Relaxed structures: amorphous Zn27Nb26Ta25Zr22 oxide

A learned potential made each cell by melting and quenching, and DFT then relaxed it at 0 K.

A cell of the glass, with its volume free (Nb9O68Ta9Zn9Zr7), relaxed in r2SCAN+rVV10:
102
Lattice="10.9784 0 0 0 10.9784 0 0 0 10.9784" pbc="T T T"
O 8.844 5.49 0.297
O 9.873 3.148 0.369
O 4.155 3.852 0.393
O 1.23 4.871 0.367
O 7.568 10.797 0.434
O 10.559 0.11 0.539
O 2.11 1.549 0.501
O 9.583 8.577 0.692
Ta 2.978 8.769 0.71
O 6.763 8.132 0.751
Zr 8.998 1.223 0.861
Ta 5.547 2.68 0.973
Nb 8.339 7.241 1.111
Zr 5.75 10.458 1.168
O 7.463 3.051 1.305
Ta 10.654 4.704 1.303
Zn 2.634 4.315 1.622
Zn 5.023 6.395 1.651
O 1.185 8.794 1.738
O 3.427 10.44 1.811
O 10.595 6.5 1.979
O 4.154 8.122 2.126
O 5.244 1.223 2.243
O 6.888 5.858 2.206
Nb 2.27 1.028 2.35
O 0.665 3.863 2.704
O 3.622 5.594 2.711
O 8.708 1.194 2.84
O 2.97 2.687 2.831
O 5.599 3.521 2.851
O 8.629 7.608 2.941
Ta 10.708 8.207 2.883
Nb 7.407 4.275 2.995
O 9.276 4.319 2.961
O 0.61 0.821 3.112
O 6.05 9.769 3.147
O 9.712 9.767 3.467
Zr 4.117 9.51 3.802
Zn 7.745 9.078 3.858
O 3.248 0.417 4.034
Nb 9.857 0.662 4.226
Zr 4.505 2.235 4.3
O 0.43 7.768 4.471
Ta 10.962 4.097 4.575
O 1.743 5.065 4.634
Nb 3.419 5.843 4.593
O 3.277 7.843 4.706
O 10.006 2.458 4.788
O 7.258 4.329 4.908
O 5.99 1.281 5.139
O 4.614 4.324 5.073
O 10.024 5.442 5.311
O 5.386 6.694 5.395
O 8.581 0.151 5.571
O 7.305 8.815 5.702
O 4.683 9.717 5.757
O 0.187 0.123 5.85
O 3.363 2.206 6.022
Ta 6.162 5.17 6.201
Zn 10.838 6.986 6.171
Zn 1.673 1.352 6.346
O 0.796 3.358 6.318
Zr 6.462 10.697 6.317
O 3.19 6.048 6.562
Zr 4.212 7.902 6.764
O 7.584 6.275 6.881
O 9.739 8.405 6.973
Zn 2.031 4.609 7.134
Nb 9.816 10.829 7.279
Zn 4.67 2.152 7.415
Nb 7.962 8.078 7.389
O 5.579 4.021 7.644
O 9.766 1.544 7.746
O 0.683 6.066 7.694
Zn 10.45 3.359 7.785
O 5.85 8.72 7.847
O 5.839 0.759 7.891
O 8.004 10.224 7.892
O 2.701 8.177 8.13
O 1.992 0.809 8.254
O 5.142 6.377 8.285
O 8.958 4.267 8.582
O 10.547 10.121 8.92
O 3.811 2.864 9.049
Ta 1.763 6.855 9.047
O 0.909 3.198 9.121
O 2.864 5.2 9.072
O 7.781 7.674 9.3
Zn 6.932 0.599 9.414
Ta 4.698 4.734 9.381
Nb 2.181 2.016 9.574
Zr 5.83 7.823 9.724
O 8.27 1.893 9.952
O 0.316 7.639 9.952
O 6.365 3.797 10.159
Nb 8.294 3.785 10.166
O 1.905 9.879 10.485
Ta 0.067 9.49 10.579
O 5.267 6.097 10.711
O 4.673 9.312 10.698
O 5.473 1.173 10.79
O 2.809 7.178 10.771

A cell of the glass, with its volume free (Nb8O65Ta8Zn9Zr8), relaxed in r2SCAN+rVV10:
98
Lattice="10.8625 0 0 0 10.8625 0 0 0 10.8625" pbc="T T T"
Nb 3.59 6.783 0.134
O 5.515 5.777 0.282
Ta 7.062 0.009 0.45
O 7.039 1.926 0.813
Zn 3.09 2.817 0.788
O 2.274 5.476 0.807
O 10.801 6.706 0.817
Zn 3.621 10.512 0.816
Zr 10.735 0.07 1.003
Zr 6.028 3.795 1.199
Nb 0.33 4.833 1.245
O 8.712 10.066 1.207
Ta 9.442 8.019 1.346
O 9.77 1.742 1.405
O 7.386 7.726 1.379
O 3.669 1.353 1.896
O 5.971 10.507 1.888
O 1.603 3.418 1.992
O 4.183 4.123 2.063
O 3.776 6.949 2.078
O 0.035 9.116 2.087
O 9.767 4.619 2.344
O 6.931 4.982 2.597
O 3.448 9.521 2.628
O 0.97 0.584 2.701
Nb 2.904 5.232 2.921
O 9.314 7.231 3.037
O 6.239 2.559 3.121
O 1.067 5.683 3.212
Zn 1.594 9.632 3.25
Zr 5.16 0.859 3.352
Zr 2.184 2.065 3.567
Ta 4.297 8.095 3.709
O 6.01 8.339 3.702
Nb 7.126 3.991 4.152
Zr 9.971 5.436 4.273
O 3.928 6.208 4.316
O 2.898 3.96 4.432
O 8.875 3.593 4.524
O 3.62 1.133 4.553
Zn 9.329 8.446 4.623
Zn 10.701 0.561 4.675
O 9.17 10.368 4.726
O 6.324 0.13 4.827
O 0.715 2.198 4.891
O 8.012 5.875 5.095
O 10.711 7.245 5.224
O 1.296 10.068 5.17
O 5.738 3.975 5.38
O 3.622 8.811 5.354
O 7.679 8.553 5.933
Zr 4.078 4.959 5.999
Ta 7.648 10.515 5.975
O 10.861 4.875 6.121
Zn 1.027 3.252 6.448
O 8.202 1.491 6.504
O 2.394 6.232 6.519
O 5.528 6.395 6.484
Ta 2.425 9.571 6.64
Ta 7.335 6.732 6.69
Nb 0.642 6.582 6.879
O 2.775 3.693 7.262
O 9.374 7.358 7.495
O 1.199 8.492 7.49
O 9.249 10.313 7.624
O 6.496 10.378 7.576
O 2.351 0.317 7.74
O 0.215 1.863 7.668
O 3.945 9.133 7.949
O 5.237 4.005 7.951
O 7.879 5.422 7.958
Nb 9.233 1.381 8.061
O 6.795 7.783 8.455
O 8.845 3.153 8.658
Zn 6.977 3.934 8.692
O 0.444 6.123 8.762
Zr 8.938 8.712 8.822
Ta 5.525 9.39 8.841
Nb 3.699 3.959 8.953
Zn 9.513 5.375 9.088
Ta 1.434 1.145 9.165
O 3.441 5.752 9.318
O 8.077 0.957 9.67
O 2.216 2.731 9.734
O 10.505 1.05 9.886
Zn 0.803 7.597 9.988
O 7.31 9.3 10.108
O 8.712 6.98 10.269
O 10.329 9.022 10.305
O 5.212 10.717 10.25
O 5.07 8.049 10.359
O 4.639 3.218 10.461
O 10.397 4.126 10.562
O 7.499 4.253 10.647
O 1.849 0.13 10.744
Nb 6.801 7.095 10.66
O 2.495 8.182 10.65
Zr 8.849 2.649 10.786

A cell of the glass, with its volume free (Nb9O68Ta9Zn9Zr7), relaxed in r2SCAN+rVV10:
102
Lattice="11.0413 0 0 0 11.0413 0 0 0 11.0413" pbc="T T T"
Zr 5.112 2.25 0.124
Ta 8.629 4.037 0.098
O 3 8.364 0.46
Ta 2.699 10.445 0.542
O 6.215 0.26 0.632
O 3.556 1.052 0.648
O 3.552 3.77 0.556
O 7.516 5.677 0.755
O 9.014 10.122 1.329
Zn 10.707 9.123 1.482
O 9.864 7.441 1.607
O 6.009 3.19 1.722
O 9.318 3.413 1.698
O 4.377 6.274 1.744
Nb 4.718 8.247 1.768
O 6.601 8.678 1.769
O 4.038 9.987 1.977
O 1.273 10.1 1.969
Nb 7.453 10.632 1.973
Zn 8.083 7.282 2.13
Nb 3.207 4.876 2.168
O 1.349 4.324 2.371
O 7.912 1.344 2.611
O 10.67 0.832 2.964
O 2.168 6.38 3.164
Nb 9.485 2.153 3.391
Ta 6.08 3.354 3.55
O 4.106 3.956 3.468
O 4.59 8.011 3.641
O 7.531 9.979 3.786
Ta 1.257 10.952 3.797
O 2.48 1.278 3.878
Nb 0.685 5.268 3.933
O 9.922 5.687 3.864
O 7.597 7.266 4.016
O 6.263 5.216 4.14
O 5.6 1.772 4.308
O 10.945 3.294 4.276
O 7.964 3.461 4.334
Zn 2.595 7.809 4.389
O 2.16 9.6 4.621
Zr 5.54 6.905 5.045
O 10.117 9.638 5.014
Zn 4.065 1.048 5.054
O 9.176 1.314 5.139
Zr 8.341 5.489 5.111
Nb 8.339 8.857 5.065
O 1.809 4.587 5.388
O 0.881 6.937 5.385
O 0.54 0.67 5.502
Zr 1.33 2.639 5.735
O 3.743 6.798 5.837
O 6.404 8.526 5.901
O 8.984 7.273 6.055
Zn 8.355 2.673 6.325
O 3.032 1.88 6.527
O 8.171 10.179 6.491
Ta 10.059 11.03 6.545
O 6.691 5.755 6.551
O 5.084 0.469 6.824
O 5.041 3.585 6.789
O 9.154 4.459 6.752
Zr 2.123 6.197 6.894
Zn 10.645 7.663 6.874
Zr 6.245 9.96 7.302
O 0.411 3.018 7.4
O 9.031 1.255 7.631
O 10.307 9.386 7.784
Nb 4.473 2.108 7.864
O 7.085 2.781 7.92
O 2.908 4.677 7.894
O 0.385 0.412 8.021
Ta 6.156 4.652 7.989
O 0.267 6.144 7.952
O 2.605 7.801 8.194
Zr 10.391 4.422 8.452
O 5.249 8.842 8.588
O 5.416 6.244 8.864
O 7.279 10.669 8.912
Zn 1.144 1.875 9.078
O 3.054 2.194 9.134
Nb 7.895 1.434 9.232
O 7.538 4.962 9.347
O 5.52 1.241 9.358
O 4.92 3.701 9.392
Ta 10.767 10.33 9.511
O 9.389 2.961 9.645
Nb 3.734 7.958 9.621
O 1.081 3.8 9.808
Ta 2.882 4.33 9.751
O 8.199 7.718 9.82
O 3.583 10.008 9.901
O 9.37 0.358 10.084
Zn 5.593 10.354 10.084
O 3.019 6.131 10.222
Ta 6.839 6.633 10.236
O 9.923 5.27 10.401
O 1.176 0.151 10.474
O 11.04 8.739 10.474
O 7.274 2.601 10.711
Zn 9.985 7.144 10.731
O 5.401 7.758 10.895

A cell of the glass, with its volume free (Nb9O65Ta7Zn9Zr8), relaxed in r2SCAN+rVV10:
98
Lattice="10.951 0 0 0 10.951 0 0 0 10.951" pbc="T T T"
O 9.658 8.322 0.021
O 2.305 5.407 0.275
O 0.47 10.469 0.418
Zn 8.838 6.679 0.717
Zn 6.05 10.795 0.696
O 4.754 3.985 0.855
O 5.473 6.322 1.023
O 7.617 2.983 1.086
Zr 0.6 4.603 1.245
Nb 6.694 4.632 1.423
Zn 6.062 8.085 1.388
Zn 8.93 9.498 1.409
Zr 3.635 2.265 1.5
O 7.936 0.212 1.597
O 5.461 1.428 1.725
O 0.628 6.753 1.766
O 4.981 9.648 1.924
O 2.715 0.443 2.143
O 0.133 1.693 2.126
O 7.966 5.746 2.206
Ta 0.82 10.897 2.199
Nb 7.285 1.697 2.479
O 2.243 3.732 2.478
O 7.625 8.491 2.527
O 10.471 9.425 2.662
O 10.375 4.142 2.781
O 1.916 9.166 2.93
O 6.477 3.694 3.155
Nb 3.729 9.781 3.31
Ta 0.557 7.763 3.398
O 4.038 2.364 3.603
O 9.715 7.144 3.739
O 8.691 1.995 3.774
Zn 9.19 5.249 3.885
Zr 10.636 2.409 4.008
O 4.338 5.196 4.036
O 4.12 8.135 4.085
O 0.486 0.401 4.187
Nb 3.085 3.798 4.238
O 6.54 0.818 4.277
O 1.809 6.653 4.28
Nb 8.218 8.44 4.351
O 3.811 10.817 4.791
O 8.742 10.157 4.933
Zr 6.186 4.268 5.081
Zn 4.892 1.332 5.246
O 1.54 2.803 5.181
O 7.739 5.443 5.153
O 6.681 8.013 5.179
O 10.369 4.171 5.301
O 0.306 8.684 5.327
Zr 3.59 6.756 5.397
Nb 7.86 0.996 5.758
O 4.497 3.17 5.83
Nb 10.904 10.528 5.882
O 7.185 2.705 6.013
O 2.679 4.845 6.038
O 9.817 1.286 6.052
O 8.962 7.57 6.054
O 5.325 5.844 6.354
Zn 2.315 1.65 6.649
Ta 0.751 4.335 6.595
O 1.502 10.918 6.673
Zr 7.307 6.688 6.875
O 0.838 6.148 6.997
O 3.058 7.824 7.074
O 7.135 0.071 7.194
Zr 10.55 7.637 7.226
Zn 4.235 4.3 7.377
O 3.98 1.367 7.551
O 10.277 9.625 7.568
O 1.471 2.978 7.864
O 7.342 4.832 7.908
O 10.366 4.229 8.041
O 6.89 8.232 8.065
O 9.182 6.605 8.386
O 4.642 9.598 8.609
Ta 3.005 8.554 8.781
O 10.886 0.901 9.038
Ta 6.863 9.861 8.969
O 4.296 4.82 9.126
O 0.936 8.146 9.145
Ta 3.977 0.521 9.167
Nb 8.689 4.857 9.158
Nb 0.008 2.688 9.276
O 2.39 10.321 9.299
O 8.586 10.352 9.503
Zr 10.535 9.932 9.645
O 9.132 3.054 9.724
O 5.822 0.521 9.753
O 3.673 7.437 10.103
O 3.416 1.663 10.543
O 7.538 5.285 10.631
O 6.58 9.09 10.705
O 0.885 3.102 10.835
O 10.248 5.476 10.791
Ta 4.057 5.584 10.761
Zn 0.398 7.175 10.757

A cell of the glass, with its volume free (Nb9O68Ta9Zn9Zr7), relaxed in r2SCAN+rVV10:
102
Lattice="11.002 0 0 0 11.002 0 0 0 11.002" pbc="T T T"
Zr 7.189 1.509 0.015
Ta 9.412 5.776 0.07
Zn 10.202 2.482 0.152
O 10.692 4.33 0.403
Zr 4.268 3.257 0.713
Ta 2.511 6.715 0.824
O 1.345 8.41 0.776
O 0.455 10.884 0.82
O 3.021 4.87 0.858
O 5.819 4.582 1.106
O 5.545 1.585 1.261
O 8.563 2.283 1.418
O 8.454 9.704 1.46
O 0.774 6.279 1.765
O 8.961 5.486 1.855
O 0.522 2.486 2.342
O 6.068 6.89 2.338
O 3.507 7.332 2.268
Nb 0.362 0.339 2.532
Zr 10.844 4.587 2.523
O 3.77 2.445 2.662
O 4.565 10.256 2.681
Nb 6.209 5.1 2.949
O 7.081 0.537 3.122
Ta 5.2 0.948 3.078
Zn 0.203 7.707 3.092
Nb 5.178 8.384 3.136
O 9.539 0.686 3.216
O 6.577 3.119 3.276
O 10.825 9.665 3.284
O 2.014 0.614 3.391
Ta 8.25 2.212 3.358
Ta 8.639 9.785 3.367
O 1.775 4.48 3.634
O 6.802 9.048 3.627
Nb 2.111 2.575 3.728
O 4.596 5.026 3.732
O 9.165 7.975 3.716
O 9.524 3.547 3.87
O 10.539 5.938 4.11
O 7.473 5.667 4.312
Zr 2.985 6.206 4.353
O 1.731 7.818 4.407
O 4.465 7.788 4.674
O 5.264 0.99 5.001
Nb 8.948 6.493 5.045
O 0.444 2.193 5.058
O 8.425 10.344 5.203
O 3.006 2.551 5.323
O 8.166 1.985 5.355
Nb 10.128 3.38 5.919
O 2.633 10.723 6.034
Zr 1.588 8.931 6.092
O 3.175 5.77 6.215
Ta 7.22 0.533 6.31
Zn 0.88 0.788 6.298
O 9.221 5.039 6.293
O 8.203 7.806 6.258
O 0.021 7.363 6.543
O 6.102 9.897 6.539
O 0.601 4.465 6.613
Zr 3.97 1.187 6.691
O 0.052 10.122 6.753
Zn 2.435 3.97 6.863
Zn 9.316 9.35 6.864
O 5.68 6.645 7.016
O 6.023 1.591 7.436
O 4.108 3.237 7.447
Ta 6.519 8.262 7.426
O 9.853 2.493 7.462
O 2.744 8.223 7.501
O 8.395 0.111 7.645
O 1.908 1.886 7.636
O 7.197 4.071 7.615
Nb 0.422 6.105 7.897
Zr 3.926 6.606 8.162
Nb 5.702 3.499 8.389
O 2.088 5.523 8.502
O 3.777 0.386 8.586
Zn 8.792 3.928 8.671
O 5.099 8.397 8.712
O 7.924 8.513 8.687
Zn 9.658 0.864 8.857
Zn 3.529 9.48 8.873
O 10.11 5.391 9.022
O 0.54 7.707 9.132
O 5.02 5.134 9.268
Ta 2.055 1.161 9.374
O 1.746 10.21 9.559
O 0.251 1.568 9.792
O 8.597 2.295 9.804
O 9.759 10.054 9.901
O 5.746 2.686 10.11
O 3.32 7.203 10.222
O 7.892 5.14 10.274
Nb 0.356 9.074 10.354
O 7.046 10.673 10.383
O 2.93 2.232 10.602
Ta 8.039 9.045 10.642
Zn 6.139 5.984 10.693
O 6.801 7.744 10.988
O 9.647 7.702 10.966

A cell of the glass, with its volume free (Nb8O65Ta8Zn9Zr8), relaxed in r2SCAN+rVV10:
98
Lattice="10.9442 0 0 0 10.9442 0 0 0 10.9442" pbc="T T T"
O 0.223 4.867 0.001
O 0.356 8.082 0.125
O 7.561 9.133 0.082
O 4.545 8.536 0.239
O 8.278 4.691 0.42
Nb 6.399 3.448 0.661
O 1.565 10.619 0.723
Zn 0.98 6.412 0.942
Nb 9.262 8.274 0.906
Nb 5.374 10.276 0.988
O 9.473 1.476 1.05
O 1.065 2.464 1.321
O 4.887 2.781 1.406
O 7.67 7.02 1.509
Zn 5.731 7.302 1.536
O 3.916 0.219 1.687
O 6.849 0.64 1.724
O 10.015 6.649 1.853
Ta 8.54 5.372 2.237
O 4.979 5.76 2.308
O 9.077 9.415 2.335
O 5.884 9.065 2.37
Ta 10.466 2.093 2.502
O 7.244 3.693 2.451
O 10.067 4.14 2.515
O 2.055 6.335 2.537
Zr 2.127 10.545 2.677
Zn 3.792 2.16 2.819
O 0.74 8.837 2.833
O 0.148 0.39 3.202
Zn 0.829 4.713 3.347
Ta 7.085 1.431 3.496
O 2.652 3.827 3.562
Zn 7.252 8.99 3.618
O 3.157 9.072 3.572
O 8.926 1.932 3.669
Nb 3.913 5.266 3.727
O 2.537 1.152 3.933
O 7.86 5.87 3.989
Ta 1.894 7.72 3.992
O 5.266 1.607 4.161
Zr 10.236 9.655 4.191
O 7.424 10.82 4.337
O 0.229 2.896 4.373
O 8.804 8.328 4.585
O 0.584 6.189 4.663
O 3.37 6.69 4.803
O 4.953 4.23 4.851
Zn 6.808 4.606 4.961
O 7.205 2.703 5.231
O 6.175 8.291 5.243
Zn 9.334 2.997 5.315
O 0.87 8.8 5.305
Zr 1.856 2.359 5.474
O 9.303 4.899 5.893
Zr 8.179 6.952 5.892
O 9.82 10.609 5.992
Nb 5.453 2.071 6.118
O 3.696 2.324 6.408
Ta 0.048 5.582 6.418
O 1.429 4.163 6.54
O 6.677 5.816 6.616
O 5.832 0.286 6.655
Ta 5.953 9.301 6.742
O 1.03 1.147 6.796
O 9.923 7.202 6.844
O 9.473 2.218 7.078
Zn 0.632 8.352 7.193
O 1.591 6.697 7.294
Ta 10.371 0.483 7.542
O 7.474 8.603 7.557
O 6.232 2.999 7.665
O 4.483 8.732 7.716
O 4.075 4.908 7.78
O 0.055 9.73 8.319
Zr 2.257 5.075 8.378
Zr 5.92 5.153 8.377
O 10.806 5.181 8.382
Zr 8.103 2.61 8.515
O 8.052 4.661 8.711
O 8.717 0.594 8.854
O 5.728 7.036 9.246
Zn 7.423 8.002 9.433
O 2.446 9.156 9.439
O 1.962 3.333 9.46
Nb 3.924 7.949 9.497
O 0.465 0.931 9.577
O 9.812 3.102 9.718
O 2.899 6.463 9.844
Ta 9.585 5.206 9.875
O 9.048 7.03 10.006
Nb 0.78 9.782 10.252
O 5.983 10.891 10.305
O 7.264 2.214 10.408
Nb 0.587 2.626 10.414
O 5.694 4.598 10.382
Zr 8.128 0.245 10.813
O 9.816 9.951 10.781
